Relaxed surfaces of LiGe2Br5 (Cm)

Miller indices refer to the conventional cell with roughly a = 13.6 Å, b = 4.0 Å, c = 10.0 Å, beta = 119.1°. A slab's termination, or an adsorbate's site, needn't be the most stable one. Unless it was free, the lattice is the bulk crystal's, which may come from another functional.

A (100) slab (15 Br, 6 Ge and 3 Li atoms), relaxed in r2SCAN+rVV10 with the first 8 atoms held:
24
Lattice="4.0473 0 0 0 9.9299 0 0 0 29.8832" pbc="T T F"
Li 2.024 5.256 12.792
Br 2.024 2.739 12.974
Br 0 6.314 13.809
Ge 0 1.258 14.29
Br 2.024 9.457 15.278
Ge 0 7.416 16.147
Br 0 2.755 16.224
Br 2.024 5.936 17.091
Br 0 6.223 7.188
Br 2.024 9.527 8.23
Ge 2.024 4.722 8.293
Li 0 8.057 9.09
Br 0 2.952 9.417
Br 2.024 6.201 10.3
Ge 2.024 1.015 10.379
Br 0 9.401 11.385
Li 0 1.633 18.637
Br 0 9.077 18.654
Br 2.024 2.921 19.426
Ge 2.024 7.562 20.159
Br 0 5.774 21.024
Ge 2.024 3.686 21.842
Br 2.024 8.908 22.08
Br 0 2.104 22.479

A (010) slab (30 Br, 12 Ge and 6 Li atoms), relaxed in r2SCAN+rVV10 with the first 16 atoms held:
48
Lattice="9.9299 0 0 2.9395 11.5246 0 0 0 24.1784" pbc="T T F"
Br 6.635 2.14 11.077
Li 4.118 2.321 11.077
Br 3.124 4.652 11.077
Ge 8.393 4.729 11.077
Ge 4.621 6.586 11.077
Br 9.495 7.067 11.077
Br 6.378 9.547 11.077
Br 12.786 11.36 11.077
Ge 8.117 0.824 13.101
Br 3.06 1.305 13.101
Br 9.873 3.785 13.101
Br 6.352 5.598 13.101
Br 3.14 7.902 13.101
Li 10.553 8.084 13.101
Br 9.559 10.414 13.101
Ge 4.898 10.492 13.101
Br 6.845 1.944 6.688
Br 3.331 4.6 6.678
Br 9.487 7.08 6.734
Ge 8.429 4.877 6.921
Ge 4.646 6.687 6.891
Br 2.958 11.33 6.913
Br 6.335 9.527 7.119
Li 4.564 2.466 7.329
Ge 8.257 0.786 8.585
Br 6.393 5.642 8.587
Br 9.857 3.978 8.73
Br 3.179 7.717 8.682
Br 9.68 10.367 8.81
Ge 4.862 10.55 8.767
Br 3.056 1.411 8.948
Li 10.43 7.993 8.884
Br 9.491 7.173 15.23
Li 3.995 2.231 15.295
Br 3.246 4.605 15.368
Ge 8.358 4.788 15.411
Br 6.362 9.74 15.448
Br 6.674 1.955 15.496
Ge 4.762 6.548 15.593
Br 12.828 11.405 15.592
Li 10.999 8.228 16.849
Br 9.831 3.765 17.06
Ge 8.141 0.925 17.287
Br 6.453 5.568 17.265
Ge 4.934 10.639 17.258
Br 3.052 1.317 17.444
Br 3.349 7.706 17.491
Br 9.765 10.363 17.5

A (31-1) slab (20 Br, 8 Ge and 4 Li atoms), relaxed in r2SCAN+rVV10 with the first 11 atoms held:
32
Lattice="8.8716 0 0 2.5925 8.6923 0 0 0 25.9247" pbc="T T F"
Br 8.972 4.555 10.903
Br 6.388 1.764 11.341
Br 6.299 7.65 11.823
Br 3.979 4.6 12.399
Ge 3.981 7.234 12.888
Li 5.595 0.056 13.036
Br 0.933 1.488 13.253
Ge 9.654 4.297 13.64
Br 9.895 7.106 13.906
Br 7.311 4.315 14.344
Br 4.629 1.509 14.826
Br 10.395 5.119 7.351
Ge 10.41 7.589 7.553
Br 7.92 2.18 7.994
Br 8.038 7.876 8.341
Br 5.361 4.739 8.662
Li 5.499 1.96 8.956
Br 2.958 2.057 9.373
Ge 3.039 4.563 9.741
Br 2.562 7.658 9.91
Li 7.066 6.052 9.982
Ge 8.749 1.803 10.312
Br 4.87 7.079 15.255
Ge 2.212 1.108 15.655
Li 6.38 2.745 16.147
Br 1.981 3.927 16.266
Ge 10.392 7.207 16.595
Br 8.127 1.036 16.811
Br 8.154 7.013 17.309
Br 5.345 4.207 17.949
Br 3.259 1.151 18.396
Ge 3.069 3.583 18.609

A (001) slab (20 Br, 8 Ge and 4 Li atoms), relaxed in r2SCAN+rVV10 with the first 16 atoms held:
32
Lattice="7.0368 0 0 2.3279 7.7527 0 0 0 31.0403" pbc="T T F"
Ge 2.401 1.392 11.934
Ge 3.565 5.268 11.934
Br 4.491 2.877 12.71
Br 5.655 6.754 12.71
Br 1.033 1.803 14.089
Br 2.197 5.679 14.089
Li 1.309 3.833 15.52
Li 2.473 7.709 15.52
Br 4.779 0.678 15.879
Br 5.943 4.554 15.879
Br 2.707 3.413 17.578
Br 3.871 7.289 17.578
Ge 3.939 0.93 18.162
Ge 5.103 4.807 18.162
Br 6.189 2.367 19.129
Br 7.353 6.244 19.129
Br 7.152 2.286 7.521
Br 8.3 6.056 7.544
Li 2.096 3.748 8.381
Br 3.705 1.099 8.916
Br 4.598 4.734 8.937
Ge 5.857 2.55 9.599
Ge 7.236 6.47 9.687
Br 1.206 3.938 10.833
Br 9.318 7.667 10.797
Ge 0.235 -0.001 20.469
Ge 1.347 3.73 20.453
Br 2.388 1.389 21.208
Br 3.519 5.283 21.352
Br 6.023 0.396 22.619
Br 7.128 4.086 22.609
Li 8.771 5.806 23.021

A (111) slab (20 Br, 8 Ge and 4 Li atoms), relaxed in r2SCAN+rVV10 with the first 14 atoms held:
32
Lattice="7.0368 0 0 -3.2685 10.0391 0 0 0 26.828" pbc="T T F"
Br 0.999 6.289 11.571
Br 4.556 0.104 11.74
Br -2.459 8.029 11.744
Br 1.32 2.15 11.799
Br 4.802 4.02 11.855
Li 6.958 0.186 12.542
Ge -1.091 6.426 13.242
Ge 2.551 3.969 13.587
Br -0.165 8.358 14.85
Br 6.683 0.059 15.023
Br 3.392 2.173 15.018
Br 0.156 4.219 15.077
Br 3.638 6.089 15.134
Li 5.794 2.254 15.82
Ge 1.63 9.969 7.216
Br -0.792 6.174 8.053
Br 2.597 0.111 8.404
Br 5.944 1.808 8.529
Br 2.597 8.16 8.499
Br 2.422 4.391 8.598
Li -1.931 8.027 9.221
Ge 0.235 4.536 9.639
Ge 3.716 1.969 10.311
Ge -2.271 8.458 16.445
Ge 0.996 6.007 16.948
Li 4.227 4.616 17.196
Br 1.852 0.444 18.061
Br 5.513 2.29 18.291
Br -1.137 6.146 18.322
Br 2.09 4.348 18.42
Br 2.411 8.58 18.44
Ge 6.812 0.476 19.48

A (110) slab (15 Br, 6 Ge and 3 Li atoms), relaxed in r2SCAN+rVV10 with the first 8 atoms held:
24
Lattice="7.0368 0 0 -2.1045 8.6184 0 0 0 24.9154" pbc="T T F"
Br 2.163 2.724 10.849
Br 5.742 4.267 11.67
Ge 1.611 8.43 11.83
Ge 0.073 2.215 12.445
Br 2.451 6.224 12.471
Li 4.853 5.994 13.243
Br -0.785 8.094 13.303
Br 4.802 1.183 14.067
Br 3.642 2.139 7.486
Br 0.449 4.008 7.581
Ge 2.781 7.752 8.178
Ge 1.438 1.883 8.44
Br 3.799 5.599 8.703
Li -0.814 5.133 9.368
Br 0.518 7.412 9.486
Br 5.91 0.332 10.157
Br 1.098 3.268 14.421
Br 4.464 4.92 15.46
Ge 2.214 0.437 15.792
Ge 5.551 2.605 16.171
Li 3.431 6.982 16.368
Br 0.996 6.833 16.527
Br 0.015 0.158 17.186
Br 3.643 1.975 17.679

A (510) slab (30 Br, 12 Ge and 6 Li atoms), relaxed in r2SCAN+rVV10 with the first 21 atoms held:
48
Lattice="9.9299 0 0 -3.4952 11.6441 0 0 0 26.0767" pbc="T T F"
Li 1.179 2.48 10.878
Br 0.185 7.15 10.856
Br 3.695 2.39 11.036
Br 3.412 9.377 11.035
Ge 1.682 11.624 11.178
Br 6.934 8.479 12.61
Br 0.121 3.735 12.763
Ge 5.454 10.705 12.791
Li 1.179 5.997 12.881
Br 0.185 10.667 12.859
Br 6.907 1.25 13.038
Br 3.695 5.907 13.039
Ge 5.177 3.497 13.181
Br 0.499 0.352 14.613
Ge 8.949 2.578 14.794
Br 0.121 7.252 14.766
Br 3.68 2.54 14.862
Li 1.179 9.514 14.884
Br 6.907 4.767 15.041
Br 3.695 9.424 15.042
Ge 5.177 7.014 15.184
Br 0.245 6.816 7.117
Ge 1.789 4.855 7.253
Br 0.355 3.472 8.661
Br 6.763 8.339 8.894
Br 6.966 1.489 9.026
Ge 5.427 3.321 9.03
Br 0.144 10.464 9.039
Br 3.237 5.795 9.135
Ge 1.601 8.228 9.135
Br 6.819 4.784 10.487
Ge 5.459 7.328 10.681
Li -1.596 9.608 10.694
Br 0.335 0.08 10.782
Br 0.597 3.794 16.55
Br 0.13 10.944 16.734
Ge -0.785 6.177 16.962
Br 3.902 6.171 17.024
Br 7.381 1.538 17.064
Br 7.237 8.513 17.053
Li 3.32 3.644 17.153
Ge 4.962 10.912 17.424
Li 5.319 0.645 18.339
Br 0.732 7.25 18.466
Ge -1.232 9.932 18.587
Br 0.627 0.216 18.813
Br 3.906 2.406 19.082
Br 3.353 10.362 19.209
